Relaxed surfaces of TeScAlO6 (P42nm)

Miller indices refer to the conventional cell with roughly a = 4.6 Å, c = 9.1 Å. A slab's termination, or an adsorbate's site, needn't be the most stable one. Unless it was free, the lattice is the bulk crystal's, which may come from another functional.

A (110) slab (8 Al, 48 O, 8 Sc and 8 Te atoms), relaxed in r2SCAN+rVV10:
72
Lattice="6.4964 0 0 0 9.0587 0 0 0 27.28" pbc="T T F"
O 0 5.966 7.342
O 0 0.226 7.431
O 0 3.119 7.465
Sc 0 7.704 8.395
Al 0 1.581 8.525
O 2.01 1.432 8.646
O 4.487 1.432 8.646
Te 0 4.623 8.601
O 2.014 4.748 8.657
O 4.483 4.748 8.657
Sc 3.248 3.147 8.81
O 2.079 7.598 8.754
O 4.417 7.598 8.754
Te 3.248 0.032 8.99
Al 3.248 6.093 9.026
O 0 3.078 9.862
O 0 0.147 10.028
O 0 5.97 10.011
O 3.248 0.123 10.831
O 3.248 3.074 10.817
O 3.248 6.031 10.818
Te 0 0.061 11.908
Sc 0 3.084 11.894
Al 0 6.074 11.87
O 1.33 1.47 11.984
O 5.167 1.47 11.984
O 1.331 4.662 11.988
O 5.165 4.662 11.988
O 1.196 7.592 12.023
O 5.301 7.592 12.023
Al 3.248 1.563 12.112
Te 3.248 4.569 12.075
Sc 3.248 7.602 12.271
O 3.248 3.061 13.245
O 3.248 0.198 13.416
O 3.248 5.927 13.42
O 0 0.198 13.864
O 0 5.927 13.86
O 0 3.061 14.035
Sc 0 7.602 15.009
Al 0 1.563 15.168
Te 0 4.569 15.205
O 1.918 1.47 15.296
O 4.578 1.47 15.296
O 1.917 4.662 15.292
O 4.58 4.662 15.292
O 2.053 7.592 15.257
O 4.444 7.592 15.257
Te 3.248 0.061 15.372
Sc 3.248 3.084 15.386
Al 3.248 6.074 15.41
O 0 0.123 16.449
O 0 3.074 16.463
O 0 6.031 16.462
O 3.248 0.147 17.252
O 3.248 5.97 17.269
O 3.248 3.078 17.418
Te 0 0.032 18.29
Al 0 6.093 18.254
Sc 0 3.147 18.47
O 1.169 7.598 18.526
O 5.328 7.598 18.526
O 1.239 1.432 18.634
O 5.258 1.432 18.634
O 1.235 4.748 18.623
O 5.262 4.748 18.623
Te 3.248 4.623 18.679
Al 3.248 1.581 18.755
Sc 3.248 7.704 18.885
O 3.248 0.226 19.849
O 3.248 3.119 19.815
O 3.248 5.966 19.938

A (100) slab (6 Al, 36 O, 6 Sc and 6 Te atoms), relaxed in r2SCAN+rVV10:
54
Lattice="4.5937 0 0 0 9.0587 0 0 0 28.2477" pbc="T T F"
O 0.648 1.385 7.289
O 0.594 4.804 7.392
O 0.867 7.652 7.529
Sc 0.073 3.199 8.193
Te 0.123 0.044 8.446
Al 0.181 6.138 8.431
O 3.685 7.595 9.142
O 3.552 1.407 9.188
O 3.571 4.708 9.237
O 1.361 0.153 9.847
O 1.414 3.069 9.785
O 1.353 6.035 9.829
Te 2.308 4.571 10.642
Al 2.324 1.562 10.656
Sc 2.39 7.608 10.746
O 3.157 3.049 11.473
O 3.296 0.175 11.593
O 3.276 5.959 11.602
O 0.976 4.663 12.047
O 0.985 1.463 12.072
O 0.878 7.601 12.149
Te 0.037 0.062 12.989
Sc 0.022 3.089 12.955
Al 0.032 6.077 12.971
O 3.761 7.602 13.801
O 3.684 1.459 13.908
O 3.686 4.675 13.888
O 1.387 5.989 14.34
O 1.389 0.146 14.36
O 1.464 3.072 14.446
Al 2.329 1.547 15.277
Te 2.334 4.591 15.259
Sc 2.319 7.618 15.293
O 3.175 3.072 16.098
O 3.273 0.134 16.201
O 3.282 5.992 16.175
O 0.979 1.43 16.645
O 0.999 4.704 16.654
O 0.86 7.578 16.774
Sc 0.094 3.079 17.501
Te 0.011 0.042 17.606
Al 0.027 6.091 17.592
O 3.65 1.505 18.419
O 3.658 4.682 18.401
O 3.711 7.598 18.463
O 1.275 0.179 19.01
O 1.388 3.065 19.106
O 1.256 5.936 19.06
Al 2.478 1.609 19.817
Te 2.419 4.574 19.802
Sc 2.37 7.729 20.055
O 3.164 3.123 20.719
O 2.89 0.274 20.855
O 2.945 5.914 20.959

A (110) slab (12 Al, 72 O, 12 Sc and 12 Te atoms), relaxed in r2SCAN+rVV10 with the first 36 atoms held:
108
Lattice="6.4964 0 0 0 9.0587 0 0 0 33.7764" pbc="T T F"
O 0 0.16 13.947
O 0 5.995 13.946
O 0 3.077 14.075
Te 3.248 0.065 15.264
O 1.931 1.466 15.264
O 4.566 1.466 15.264
Al 0 1.56 15.264
Sc 3.248 3.1 15.264
Te 0 4.595 15.264
O 1.931 4.689 15.264
O 4.565 4.689 15.264
Al 3.248 6.09 15.264
Sc 0 7.63 15.264
O 2.059 7.607 15.264
O 4.437 7.607 15.264
O 0 3.077 16.453
O 0 0.16 16.581
O 0 5.995 16.582
O 3.248 0.16 17.195
O 3.248 5.995 17.195
O 3.248 3.077 17.324
Te 0 0.065 18.512
O 1.318 1.466 18.512
O 5.179 1.466 18.512
Al 3.248 1.56 18.512
Sc 0 3.1 18.512
Te 3.248 4.595 18.512
O 1.317 4.689 18.512
O 5.179 4.689 18.512
Al 0 6.09 18.512
O 1.189 7.607 18.512
Sc 3.248 7.63 18.512
O 5.308 7.607 18.512
O 3.248 3.077 19.701
O 3.248 0.16 19.829
O 3.248 5.995 19.83
O 0 5.989 7.382
O 0 0.236 7.476
O 0 3.132 7.501
Sc 0 7.72 8.452
O 2.009 1.453 8.634
O 4.487 1.453 8.634
Al 0 1.595 8.57
Te 0 4.638 8.635
O 2.015 4.764 8.651
O 4.482 4.764 8.651
O 2.083 7.613 8.742
O 4.414 7.613 8.742
Sc 3.248 3.166 8.773
Te 3.248 0.052 8.956
Al 3.248 6.107 8.991
O 0 3.094 9.901
O 0 0.168 10.083
O 0 5.978 10.05
O 3.248 0.155 10.796
O 3.248 3.089 10.786
O 3.248 6.034 10.781
Al 0 6.097 11.936
Te 0 0.064 11.979
O 1.331 1.48 12.024
O 5.165 1.48 12.024
Sc 0 3.092 11.955
Te 3.248 4.584 12.038
O 1.335 4.68 12.013
O 5.162 4.68 12.013
O 1.2 7.601 12.027
O 5.296 7.601 12.027
Al 3.248 1.576 12.065
Sc 3.248 7.612 12.177
O 3.248 3.069 13.197
O 3.248 0.189 13.352
O 3.248 5.962 13.37
O 0 0.189 20.424
O 0 5.962 20.406
O 0 3.069 20.579
Sc 0 7.612 21.6
Al 0 1.576 21.712
Te 0 4.584 21.738
O 2.048 7.601 21.75
O 4.448 7.601 21.75
Te 3.248 0.064 21.797
O 1.917 1.48 21.752
O 4.579 1.48 21.752
Sc 3.248 3.092 21.822
O 1.913 4.68 21.763
O 4.583 4.68 21.763
Al 3.248 6.097 21.841
O 0 0.155 22.98
O 0 3.089 22.99
O 0 6.034 22.996
O 3.248 0.168 23.693
O 3.248 5.978 23.726
O 3.248 3.094 23.876
Te 0 0.052 24.821
Al 0 6.107 24.785
Sc 0 3.166 25.004
O 1.166 7.613 25.034
O 5.331 7.613 25.034
O 1.239 1.453 25.143
O 5.257 1.453 25.143
Te 3.248 4.638 25.141
O 1.234 4.764 25.126
O 5.263 4.764 25.126
Al 3.248 1.595 25.207
Sc 3.248 7.72 25.324
O 3.248 0.236 26.3
O 3.248 3.132 26.276
O 3.248 5.989 26.395
